Relaxed structures: Fm-3m Co2FeAl(110) on Pnma MoO3(100)

2 cells of Co2FeAl(110) on 3 of MoO3(100), with [1-10] along [001]; the film is strained by −2.0% and −2.2% in the plane and +2.3% along its normal. The learned potential PET-MAD placed the film on the substrate, for up to three pairs of terminations. DFT then relaxed up to 6 Å on each side of the interface, with the rest of the substrate held and the rest of the film rigid, and the same atoms of each slab alone.

The interface (12 Al, 24 Co, 12 Fe, 18 Mo and 54 O atoms), relaxed in r2SCAN+rVV10:
120
Lattice="0 3.9015 0 -11.0606 0 0 0 0 46.08" pbc="T T F"
O -10.141 0.112 7.108
O -6.455 0.112 7.108
O -2.768 0.112 7.108
Mo -10.141 0.282 8.764
Mo -6.454 0.282 8.764
Mo -2.768 0.282 8.764
O -10.143 2.015 8.981
O -6.456 2.015 8.981
O -2.769 2.015 8.981
O -8.299 3.886 9.305
O -4.612 3.886 9.305
O -0.925 3.886 9.305
O -10.143 0.001 11.142
O -6.456 0.001 11.142
O -2.77 0.001 11.142
O -8.3 1.88 11.442
O -4.614 1.88 11.442
O -0.927 1.88 11.442
Mo -8.297 3.609 11.67
Mo -4.61 3.609 11.67
Mo -0.923 3.609 11.67
O -8.296 3.767 13.335
O -4.609 3.767 13.335
O -0.922 3.767 13.335
O -10.139 1.817 13.93
O -6.452 1.817 13.93
O -2.765 1.817 13.93
Mo -10.139 1.651 15.595
Mo -6.452 1.651 15.595
Mo -2.765 1.651 15.595
O -10.139 3.819 15.818
O -6.452 3.819 15.818
O -2.765 3.819 15.818
O -8.296 1.95 16.126
O -4.609 1.95 16.126
O -0.922 1.95 16.126
O -10.139 1.951 17.946
O -6.452 1.951 17.946
O -2.765 1.951 17.946
O -8.296 0.082 18.255
O -4.609 0.082 18.255
O -0.922 0.082 18.255
Mo -8.296 2.25 18.477
Mo -4.609 2.25 18.477
Mo -0.922 2.25 18.477
O -8.296 2.085 20.143
O -4.609 2.085 20.143
O -0.922 2.085 20.143
O -10.139 0.134 20.738
O -6.452 0.134 20.738
O -2.765 0.134 20.738
Mo -6.423 0.216 22.4
Mo -10.15 0.281 22.403
Mo -2.755 0.311 22.395
O -10.217 2.044 22.601
O -6.384 2.023 22.618
O -2.74 2.059 22.628
O -8.308 0.069 22.913
O -0.985 0.039 23.107
O -4.51 0.071 23.107
O -10.081 0.011 24.654
O -6.509 0.029 24.677
O -8.298 1.898 25.071
O -0.883 1.919 25.172
O -4.631 2.014 25.179
Mo -8.293 3.632 25.153
O -2.754 0.025 25.314
Mo -4.63 0.251 25.294
Mo -0.891 3.675 25.285
O -8.302 3.857 26.904
O -0.503 3.866 27.04
O -5.009 0.059 27.057
Al -8.309 0.056 28.722
Fe -11.05 0.056 28.842
Fe -5.57 0.051 28.847
Al -2.776 0.055 28.911
Co -4.168 2.005 28.894
Co -1.389 2.005 28.9
Co -9.697 2.002 29.006
Co -6.921 2.002 29.005
Co -4.17 0.05 30.895
Co -9.692 0.051 30.88
Co -6.925 0.051 30.881
Co -1.385 0.051 30.896
Fe -8.309 2.001 30.916
Al -5.532 2.001 30.937
Fe -2.778 2.002 30.877
Al -0.023 2.001 30.938
Al -8.308 0.048 32.909
Fe -5.547 0.049 32.918
Al -2.778 0.049 32.913
Fe -0.009 0.049 32.918
Co -9.692 1.999 32.937
Co -6.924 1.999 32.937
Co -4.156 1.999 32.925
Co -1.4 1.999 32.925
Co -9.691 0.047 34.937
Co -6.926 0.047 34.937
Co -4.16 0.047 34.937
Co -1.395 0.047 34.937
Fe -8.308 1.998 34.937
Al -5.543 1.998 34.937
Fe -2.778 1.998 34.937
Al -0.013 1.998 34.937
Al -8.308 0.047 36.978
Fe -5.543 0.047 36.978
Al -2.778 0.047 36.978
Fe -0.013 0.047 36.978
Co -9.691 1.998 36.978
Co -6.926 1.998 36.978
Co -4.16 1.998 36.978
Co -1.395 1.998 36.978
Co -9.691 0.047 39.02
Co -6.926 0.047 39.02
Co -4.16 0.047 39.02
Co -1.395 0.047 39.02
Fe -8.308 1.998 39.02
Al -5.543 1.998 39.02
Fe -2.778 1.998 39.02
Al -0.013 1.998 39.02

The strained slab of Fm-3m Co2FeAl(110) alone (12 Al, 24 Co and 12 Fe atoms), relaxed in r2SCAN+rVV10:
48
Lattice="0 3.9015 0 -11.0606 0 0 0 0 24" pbc="T T F"
Al -8.302 0.011 6.877
Al -2.772 0.011 6.877
Fe -5.537 0.011 7.036
Fe -0.007 0.011 7.036
Co -9.69 1.961 6.969
Co -6.915 1.961 6.969
Co -4.159 1.961 6.969
Co -1.385 1.961 6.969
Co -9.675 0.01 8.968
Co -6.929 0.01 8.968
Co -4.145 0.01 8.968
Co -1.398 0.01 8.968
Fe -8.302 1.961 8.962
Al -5.537 1.961 9.002
Fe -2.772 1.961 8.962
Al -0.007 1.961 9.002
Al -8.302 0.009 11.008
Fe -5.537 0.009 11.003
Al -2.772 0.009 11.008
Fe -0.007 0.009 11.003
Co -9.682 1.96 10.997
Co -6.922 1.96 10.997
Co -4.152 1.96 10.997
Co -1.392 1.96 10.997
Co -9.685 0.009 13.021
Co -6.92 0.009 13.021
Co -4.154 0.009 13.021
Co -1.389 0.009 13.021
Fe -8.302 1.96 13.021
Al -5.537 1.96 13.021
Fe -2.772 1.96 13.021
Al -0.007 1.96 13.021
Al -8.302 0.009 15.063
Fe -5.537 0.009 15.063
Al -2.772 0.009 15.063
Fe -0.007 0.009 15.063
Co -9.685 1.96 15.063
Co -6.92 1.96 15.063
Co -4.154 1.96 15.063
Co -1.389 1.96 15.063
Co -9.685 0.009 17.105
Co -6.92 0.009 17.105
Co -4.154 0.009 17.105
Co -1.389 0.009 17.105
Fe -8.302 1.96 17.105
Al -5.537 1.96 17.105
Fe -2.772 1.96 17.105
Al -0.007 1.96 17.105
